Relaxed structures: R-3m PtCoO2(01-12) on P-6m2 TaN(10-10)

1 cell of PtCoO2(01-12) on 2 of TaN(10-10), with [2-1-10] along [0001]; the film is strained by +2.3% and −4.8% in the plane and +1.9% along its normal. The learned potential PET-MAD placed the film on the substrate, for up to three pairs of terminations. DFT then relaxed up to 6 Å on each side of the interface, with the rest of the substrate held and the rest of the film rigid, and the same atoms of each slab alone.

The interface (5 Co, 10 N, 10 O, 5 Pt and 10 Ta atoms), relaxed in r2SCAN+rVV10:
40
Lattice="2.8808 0 0 0 5.861 0 0 0 36" pbc="T T F"
Ta 0.001 0.002 6.503
Ta 0.001 2.932 6.503
N 1.439 1.467 7.337
N 1.439 4.397 7.337
Ta 0.002 1.466 9.021
Ta 0.002 4.396 9.021
N 1.438 2.929 9.872
N 1.438 5.86 9.872
Ta 0 0 11.555
Ta 0 2.93 11.555
N 1.44 1.465 12.401
N 1.44 4.396 12.401
Ta 0 1.465 14.099
Ta 0 4.387 14.101
N 1.44 5.849 14.929
N 1.44 2.939 14.957
Ta 0 0.019 16.651
Ta 0 2.938 16.71
N 1.441 1.423 17.213
N 1.441 4.451 17.396
O 0.001 2.93 18.85
Co 1.441 4.011 19.337
Pt 0.001 1.084 19.537
O 0.001 5.05 19.988
O 1.441 3.442 21.203
Pt 1.441 1.579 21.841
Co 0.001 4.496 21.78
O 1.441 5.559 22.38
O 0.001 3.946 23.593
Pt 0.001 2.075 24.17
Co 1.441 5.006 24.171
O 0.001 0.207 24.74
O 1.441 4.455 25.964
Pt 1.44 2.58 26.512
Co 0 5.509 26.554
O 1.441 0.71 27.116
O 2.88 4.961 28.362
Pt 2.879 3.052 28.847
Co 1.441 0.226 28.91
O 2.88 1.227 29.496

The strained slab of R-3m PtCoO2(01-12) alone (5 Co, 10 O and 5 Pt atoms), relaxed in r2SCAN+rVV10:
20
Lattice="2.8808 0 0 0 5.861 0 0 0 24" pbc="T T F"
O 0.001 2.87 6.653
Co 1.442 3.866 7.24
Pt 0.001 1.037 7.299
O 0.001 4.989 7.801
O 1.442 3.4 9.047
Pt 1.442 1.535 9.636
Co 0.001 4.463 9.606
O 1.441 5.525 10.199
O 0.001 3.912 11.425
Pt 0.002 2.042 12.001
Co 1.441 4.973 12.002
O 0.001 0.174 12.57
O 1.442 4.421 13.794
Pt 1.44 2.546 14.342
Co 0 5.475 14.384
O 1.442 0.676 14.947
O 0 4.928 16.192
Co 1.441 0.192 16.74
Pt 2.879 3.019 16.678
O 2.88 1.193 17.326
